Relaxed structures: P63/mmc BN(0001) on P-3m1 SrMg2N2(0001)

9 cells of BN(0001) on 4 of SrMg2N2(0001), with [2-1-10] along [11-20]; the film is strained by −4.0% and −4.0% in the plane and −2.1% along its normal. The learned potential PET-MAD placed the film on the substrate, for up to three pairs of terminations. DFT then relaxed up to 6 Å on each side of the interface, with the rest of the substrate held and the rest of the film rigid, and the same atoms of each slab alone.

The interface (54 B, 24 Mg, 78 N and 12 Sr atoms), relaxed in r2SCAN+rVV10:
168
Lattice="7.2053 0 0 -3.6027 6.24 0 0 0 50.4" pbc="T T F"
Mg 1.801 1.041 7.074
Mg 5.403 1.041 7.074
Mg -0.001 4.161 7.074
Mg 3.602 4.161 7.074
N 0 2.079 7.659
N 3.602 2.079 7.659
N -1.802 5.199 7.659
N 1.801 5.199 7.659
Sr 0.009 0.006 9.428
Sr 3.612 0.006 9.428
Sr -1.792 3.126 9.428
Sr 1.81 3.126 9.428
N 1.803 1.04 11.219
N 5.406 1.04 11.219
N 0.002 4.16 11.219
N 3.605 4.16 11.219
Mg 0 2.08 11.768
Mg 3.603 2.08 11.768
Mg -1.801 5.2 11.768
Mg 1.801 5.2 11.768
Mg 1.801 1.04 13.422
Mg 5.404 1.04 13.422
Mg 0 4.16 13.422
Mg 3.603 4.16 13.422
N 0 2.08 13.984
N 3.603 2.08 13.984
N -1.801 5.2 13.984
N 1.801 5.2 13.984
Sr 0 0 15.762
Sr 3.603 0 15.762
Sr -1.801 3.12 15.762
Sr 1.801 3.12 15.762
N 1.801 1.04 17.541
N 5.404 1.04 17.541
N 0 4.16 17.541
N 3.603 4.16 17.541
Mg 0 2.08 18.102
Mg 3.603 2.08 18.102
Mg -1.801 5.2 18.102
Mg 1.801 5.2 18.102
Mg 1.801 1.038 19.765
Mg 5.404 1.04 19.754
Mg -0.002 4.161 19.765
Mg 3.605 4.162 19.764
N -0.008 2.076 20.316
N 3.611 2.076 20.316
N -1.801 5.2 20.349
N 1.802 5.21 20.316
Sr -1.801 3.136 22.113
Sr 1.803 3.123 22.053
Sr -3.589 6.234 22.113
Sr -0.016 6.232 22.113
N 1.804 1.04 23.752
N 0.001 4.164 23.752
N 3.598 4.16 23.751
N 5.412 1.048 24.326
Mg -1.81 5.195 24.446
Mg 0.108 2.144 24.464
Mg 3.5 2.138 24.468
Mg 1.799 5.087 24.47
B 5.418 1.055 25.901
N -0.527 1.785 26.522
N 4.164 1.782 26.523
N 1.816 5.848 26.526
B 0.613 1.083 26.987
B 3.032 1.084 27.016
B -0.565 3.125 26.981
B 4.207 3.127 26.966
N -1.781 3.83 27.003
B 0.644 5.218 27.017
B 3.001 5.214 26.973
N -2.988 5.918 27.016
N -0.565 5.924 27.112
B -1.78 5.223 27.188
N 3.033 3.84 27.337
N 1.819 1.745 27.354
B 1.821 3.141 27.385
N 0.61 3.837 27.355
N 0.157 0.898 30.205
N 4.946 0.893 30.245
B 6.154 1.588 30.209
N -1.046 2.977 30.244
B 4.955 3.666 30.34
N -2.249 5.055 30.303
B 3.753 5.749 30.297
B 1.35 1.586 30.433
B 0.15 3.667 30.43
N 2.554 5.057 30.425
B -1.051 5.748 30.443
B 1.348 5.749 30.408
N 2.55 0.892 30.549
B 3.753 1.585 30.454
N 3.76 2.974 30.504
B 2.554 3.669 30.536
N 0.149 5.054 30.523
N 1.348 2.972 30.554
B 0.166 0.909 33.676
B 2.567 0.909 33.676
B 4.969 0.909 33.676
N 1.367 1.602 33.676
N 3.768 1.602 33.676
N 6.17 1.602 33.676
B -1.035 2.989 33.676
B 1.367 2.989 33.676
B 3.768 2.989 33.676
N 0.166 3.682 33.676
N 2.567 3.682 33.676
N 4.969 3.682 33.676
B -2.236 5.069 33.676
B 0.166 5.069 33.676
B 2.567 5.069 33.676
N -1.035 5.762 33.676
N 1.367 5.762 33.676
N 3.768 5.762 33.676
N 0.166 0.909 36.843
N 2.567 0.909 36.843
N 4.969 0.909 36.843
B 1.367 1.602 36.843
B 3.768 1.602 36.843
B 6.17 1.602 36.843
N -1.035 2.989 36.843
N 1.367 2.989 36.843
N 3.768 2.989 36.843
B 0.166 3.682 36.843
B 2.567 3.682 36.843
B 4.969 3.682 36.843
N -2.236 5.069 36.843
N 0.166 5.069 36.843
N 2.567 5.069 36.843
B -1.035 5.762 36.843
B 1.367 5.762 36.843
B 3.768 5.762 36.843
B 0.152 0.9 40.083
B 2.553 0.9 40.083
B 4.955 0.9 40.083
N 1.353 1.593 40.083
N 3.754 1.593 40.083
N 6.156 1.593 40.083
B -1.049 2.98 40.083
B 1.353 2.98 40.083
B 3.754 2.98 40.083
N 0.152 3.673 40.083
N 2.554 3.673 40.083
N 4.955 3.673 40.083
B -2.25 5.06 40.083
B 0.152 5.06 40.083
B 2.553 5.06 40.083
N -1.049 5.753 40.083
N 1.353 5.753 40.083
N 3.754 5.753 40.083
N 0.17 0.915 43.343
N 2.572 0.915 43.343
N 4.973 0.915 43.343
B 1.371 1.608 43.35
B 3.772 1.608 43.35
B 6.174 1.608 43.35
N -1.031 2.995 43.343
N 1.371 2.995 43.343
N 3.772 2.995 43.343
B 0.17 3.688 43.35
B 2.571 3.688 43.35
B 4.973 3.688 43.35
N -2.232 5.075 43.343
N 0.17 5.075 43.343
N 2.572 5.075 43.343
B -1.031 5.768 43.35
B 1.371 5.768 43.35
B 3.772 5.768 43.35

The strained slab of P63/mmc BN(0001) alone (54 B and 54 N atoms), relaxed in r2SCAN+rVV10:
108
Lattice="7.2053 0 0 -3.6027 6.24 0 0 0 30.24" pbc="T T F"
B 5.055 0.923 6.924
N 3.847 1.618 6.95
N 6.262 1.619 6.948
N 1.451 5.772 6.97
B 0.251 0.926 7.129
B 2.654 0.926 7.143
B -0.947 3.003 7.099
B 3.852 3.003 7.083
N 5.055 3.697 7.104
B 0.253 5.084 7.138
B 2.651 5.083 7.109
B 1.452 3.004 7.237
N 0.25 3.697 7.239
N 2.654 3.697 7.208
B -2.15 5.084 7.194
N -0.947 5.779 7.2
N 3.852 5.778 7.156
N 1.452 1.616 7.256
N 4.999 0.926 10.29
B 6.201 1.62 10.343
N 0.197 0.927 10.384
B 3.8 1.619 10.391
N -1.003 3.006 10.379
N 3.8 3.006 10.415
B 0.197 3.699 10.449
B 5.001 3.7 10.393
N -2.205 5.086 10.409
N 0.198 5.087 10.444
N 2.598 5.086 10.402
B -1.003 5.78 10.432
B 1.398 5.78 10.38
B 3.8 5.78 10.39
N 2.6 0.926 10.46
B 1.398 1.62 10.459
N 1.398 3.006 10.509
B 2.599 3.7 10.457
B 0.174 0.931 13.661
B 2.576 0.931 13.661
B 4.977 0.931 13.661
N 1.375 1.624 13.661
N 3.776 1.624 13.661
N 6.178 1.624 13.661
B -1.027 3.011 13.661
B 1.375 3.011 13.661
B 3.776 3.011 13.661
N 0.174 3.704 13.661
N 2.576 3.704 13.661
N 4.977 3.704 13.661
B -2.228 5.091 13.661
B 0.174 5.091 13.661
B 2.576 5.091 13.661
N -1.027 5.784 13.661
N 1.375 5.784 13.661
N 3.776 5.784 13.661
N 0.174 0.931 16.829
N 2.576 0.931 16.829
N 4.977 0.931 16.829
B 1.375 1.624 16.829
B 3.776 1.624 16.829
B 6.178 1.624 16.829
N -1.027 3.011 16.829
N 1.375 3.011 16.829
N 3.776 3.011 16.829
B 0.174 3.704 16.829
B 2.576 3.704 16.829
B 4.977 3.704 16.829
N -2.228 5.091 16.829
N 0.174 5.091 16.829
N 2.576 5.091 16.829
B -1.027 5.784 16.829
B 1.375 5.784 16.829
B 3.776 5.784 16.829
B 0.16 0.922 20.068
B 2.562 0.922 20.068
B 4.963 0.922 20.068
N 1.361 1.616 20.069
N 3.763 1.616 20.069
N 6.164 1.616 20.069
B -1.041 3.002 20.068
B 1.361 3.002 20.068
B 3.762 3.002 20.068
N 0.16 3.696 20.069
N 2.562 3.696 20.069
N 4.963 3.696 20.069
B -2.242 5.082 20.068
B 0.16 5.082 20.068
B 2.561 5.082 20.068
N -1.041 5.776 20.069
N 1.361 5.776 20.069
N 3.763 5.776 20.069
N 0.178 0.938 23.328
N 2.58 0.938 23.328
N 4.982 0.938 23.328
B 1.379 1.631 23.335
B 3.78 1.631 23.335
B 6.182 1.631 23.335
N -1.023 3.018 23.328
N 1.379 3.018 23.328
N 3.781 3.018 23.328
B 0.178 3.711 23.335
B 2.579 3.711 23.335
B 4.981 3.711 23.335
N -2.224 5.098 23.328
N 0.178 5.098 23.328
N 2.58 5.098 23.328
B -1.023 5.791 23.335
B 1.379 5.791 23.335
B 3.78 5.791 23.335
